Relaxed structures: P63/mmc GaSe(0001) on P63mc ZnO(0001)A

3 cells of GaSe(0001) on 4 of ZnO(0001)A, with [01-10] along [11-20]; the film is strained by −0.7% and −0.7% in the plane and +0.6% along its normal. The learned potential PET-MAD placed the film on the substrate, for up to three pairs of terminations. DFT then relaxed up to 6 Å on each side of the interface, with the rest of the substrate held and the rest of the film rigid, and the same atoms of each slab alone.

The interface (18 Ga, 36 O, 18 Se and 36 Zn atoms), relaxed in r2SCAN+rVV10:
108
Lattice="6.4641 0 0 -3.232 5.5981 0 0 0 60.48" pbc="T T F"
O 1.612 0.902 7.79
O -0.032 3.749 7.796
O 3.259 3.75 7.794
Zn -1.618 4.667 8.299
Zn 0.236 2.005 8.372
Zn 2.99 2.005 8.368
Zn 1.613 4.393 8.362
O -0.012 1.861 10.312
O 3.242 1.861 10.308
O -1.617 4.666 10.348
O 1.615 4.678 10.305
Zn 1.615 0.912 10.947
Zn -0.019 3.743 10.946
Zn 3.249 3.742 10.946
Zn 4.846 0.931 10.95
O 1.616 0.933 12.917
O 4.848 0.933 12.917
O 0 3.732 12.917
O 3.232 3.732 12.917
Zn 0 1.866 13.543
Zn 3.232 1.866 13.543
Zn -1.616 4.665 13.543
Zn 1.616 4.665 13.543
O 0 1.866 15.518
O 3.232 1.866 15.518
O -1.616 4.665 15.518
O 1.616 4.665 15.518
Zn 1.616 0.933 16.144
Zn 4.848 0.933 16.144
Zn 0 3.732 16.144
Zn 3.232 3.732 16.144
O 1.616 0.933 18.119
O 4.848 0.933 18.119
O 0 3.732 18.119
O 3.232 3.732 18.119
Zn 0 1.866 18.744
Zn 3.232 1.866 18.744
Zn -1.616 4.665 18.744
Zn 1.616 4.665 18.744
O 0 1.866 20.72
O 3.232 1.866 20.72
O -1.616 4.665 20.72
O 1.616 4.665 20.72
Zn 1.616 0.933 21.345
Zn 4.848 0.933 21.345
Zn 0 3.732 21.345
Zn 3.232 3.732 21.345
O 1.616 0.933 23.321
O 4.848 0.933 23.321
O 0 3.732 23.321
O 3.232 3.732 23.321
Zn 0 1.866 23.946
Zn 3.232 1.866 23.946
Zn -1.616 4.665 23.946
Zn 1.616 4.665 23.946
O 0.038 1.834 25.923
O 3.191 1.848 25.923
O -1.606 4.709 25.923
O 1.619 4.663 25.898
Zn 4.842 0.952 26.473
Zn -0.012 3.713 26.472
Zn 3.256 3.726 26.473
Zn 1.618 0.931 26.731
O 4.821 0.909 28.428
O 0.038 3.713 28.428
O 3.233 3.766 28.43
O 1.62 0.929 28.772
Zn 1.62 4.662 28.789
Zn -0.113 1.896 29.253
Zn 3.325 1.947 29.255
Zn -1.582 4.542 29.254
O -1.609 2.794 30.339
Se -0.379 0.677 31.875
Se 2.412 2.788 31.877
Se -0.385 4.913 31.875
Ga -1.605 2.793 32.285
Ga 1.626 0.926 33.174
Ga 1.627 4.659 33.169
Ga -1.604 2.791 35.121
Ga 1.628 0.925 35.543
Ga 1.628 4.658 35.545
Se -0.527 0.925 36.587
Se 2.705 2.791 36.587
Se -0.527 4.657 36.587
Se 1.632 0.921 39.873
Se -1.6 2.787 39.873
Se 1.632 4.653 39.873
Ga -0.523 0.921 41.044
Ga 2.709 2.787 41.044
Ga -0.523 4.653 41.044
Ga -0.528 0.924 43.478
Ga 2.704 2.79 43.478
Ga -0.528 4.656 43.478
Se 1.627 0.924 44.649
Se -1.605 2.79 44.649
Se 1.627 4.656 44.649
Se -0.524 0.929 47.938
Se 2.708 2.795 47.938
Se -0.524 4.661 47.938
Ga 1.632 0.928 49.107
Ga -1.6 2.795 49.107
Ga 1.632 4.661 49.107
Ga 1.631 0.926 51.546
Ga -1.601 2.792 51.546
Ga 1.631 4.658 51.546
Se -0.523 0.927 52.719
Se 2.709 2.793 52.719
Se -0.523 4.659 52.719

The strained slab of P63/mmc GaSe(0001) alone (18 Ga and 18 Se atoms), relaxed in r2SCAN+rVV10:
36
Lattice="6.4641 0 0 -3.232 5.5981 0 0 0 34.56" pbc="T T F"
Se -0.522 0.92 6.825
Se 2.711 2.786 6.824
Se -0.521 4.653 6.825
Ga 1.632 0.92 7.997
Ga -1.6 2.786 7.997
Ga 1.632 4.651 7.997
Ga 1.635 0.922 10.435
Ga -1.597 2.788 10.436
Ga 1.635 4.655 10.436
Se -0.521 0.923 11.604
Se 2.711 2.789 11.604
Se -0.521 4.655 11.604
Se 1.638 0.919 14.889
Se -1.594 2.785 14.889
Se 1.638 4.652 14.889
Ga -0.516 0.919 16.06
Ga 2.716 2.785 16.06
Ga -0.516 4.651 16.06
Ga -0.522 0.922 18.494
Ga 2.71 2.788 18.494
Ga -0.522 4.654 18.494
Se 1.633 0.922 19.666
Se -1.599 2.788 19.666
Se 1.633 4.654 19.666
Se -0.517 0.927 22.954
Se 2.715 2.793 22.954
Se -0.517 4.659 22.954
Ga 1.638 0.926 24.123
Ga -1.594 2.793 24.123
Ga 1.638 4.659 24.123
Ga 1.637 0.924 26.562
Ga -1.595 2.79 26.562
Ga 1.637 4.656 26.562
Se -0.517 0.925 27.736
Se 2.715 2.791 27.736
Se -0.516 4.657 27.736

The interface (18 Ga, 36 O, 18 Se and 36 Zn atoms), relaxed in r2SCAN+rVV10:
108
Lattice="6.4641 0 0 -3.232 5.5981 0 0 0 60.48" pbc="T T F"
Zn -1.612 2.805 7.395
O 4.848 1.049 8.227
O -0.094 3.686 8.229
O 3.323 3.683 8.231
O 1.618 0.936 8.311
Zn 1.617 4.669 8.632
Zn 0.112 1.801 9.003
Zn 3.119 1.805 9.002
Zn -1.618 4.797 9.006
O 1.617 4.664 10.706
O -0.005 1.868 10.948
O 3.227 1.868 10.949
O -1.617 4.663 10.95
Zn 1.614 0.933 11.541
Zn 4.846 0.889 11.497
Zn 0.038 3.752 11.498
Zn 3.193 3.752 11.499
O 1.616 0.933 13.483
O 4.848 0.933 13.483
O 0 3.732 13.483
O 3.232 3.732 13.483
Zn 0 1.866 14.109
Zn 3.232 1.866 14.109
Zn -1.616 4.665 14.109
Zn 1.616 4.665 14.109
O 0 1.866 16.084
O 3.232 1.866 16.084
O -1.616 4.665 16.084
O 1.616 4.665 16.084
Zn 1.616 0.933 16.71
Zn 4.848 0.933 16.71
Zn 0 3.732 16.71
Zn 3.232 3.732 16.71
O 1.616 0.933 18.685
O 4.848 0.933 18.685
O 0 3.732 18.685
O 3.232 3.732 18.685
Zn 0 1.866 19.31
Zn 3.232 1.866 19.31
Zn -1.616 4.665 19.31
Zn 1.616 4.665 19.31
O 0 1.866 21.286
O 3.232 1.866 21.286
O -1.616 4.665 21.286
O 1.616 4.665 21.286
Zn 1.616 0.933 21.911
Zn 4.848 0.933 21.911
Zn 0 3.732 21.911
Zn 3.232 3.732 21.911
O 1.616 0.933 23.887
O 4.848 0.933 23.887
O 0 3.732 23.887
O 3.232 3.732 23.887
Zn 0 1.866 24.512
Zn 3.232 1.866 24.512
Zn -1.616 4.665 24.512
Zn 1.616 4.665 24.512
O -0.034 1.823 26.49
O 3.209 1.917 26.489
O -1.562 4.656 26.489
O 1.616 4.665 26.451
Zn 1.615 0.931 27.034
Zn 4.781 0.887 27.153
Zn 0.073 3.699 27.155
Zn 3.224 3.811 27.157
O 1.612 0.93 29.102
O 4.657 0.954 29.094
O 0.079 3.561 29.096
O 3.34 3.885 29.098
Zn -0.129 1.706 29.374
Zn 3.151 2.056 29.38
Zn -1.415 4.632 29.384
Se 5.878 0.91 32.168
Se 2.628 2.748 32.17
Se -0.622 4.645 32.177
Ga 4.782 2.764 33.341
Ga 1.553 4.635 33.306
Ga 1.547 0.905 33.365
Ga 1.55 0.902 35.782
Ga 4.782 2.768 35.771
Ga 1.551 4.634 35.755
Se 5.86 0.902 36.94
Se 2.628 2.768 36.94
Se -0.604 4.634 36.94
Se 1.555 0.898 40.225
Se 4.787 2.764 40.225
Se 1.555 4.63 40.225
Ga 5.864 0.897 41.396
Ga 2.632 2.764 41.396
Ga -0.6 4.63 41.396
Ga 5.858 0.9 43.83
Ga 2.626 2.766 43.83
Ga -0.606 4.632 43.83
Se 1.549 0.901 45.002
Se 4.781 2.767 45.002
Se 1.549 4.633 45.002
Se 5.863 0.905 48.29
Se 2.631 2.771 48.29
Se -0.601 4.637 48.29
Ga 1.555 0.905 49.459
Ga 4.787 2.771 49.459
Ga 1.555 4.637 49.459
Ga 1.553 0.902 51.898
Ga 4.785 2.768 51.898
Ga 1.553 4.634 51.898
Se 5.864 0.903 53.072
Se 2.632 2.769 53.072
Se -0.6 4.635 53.072
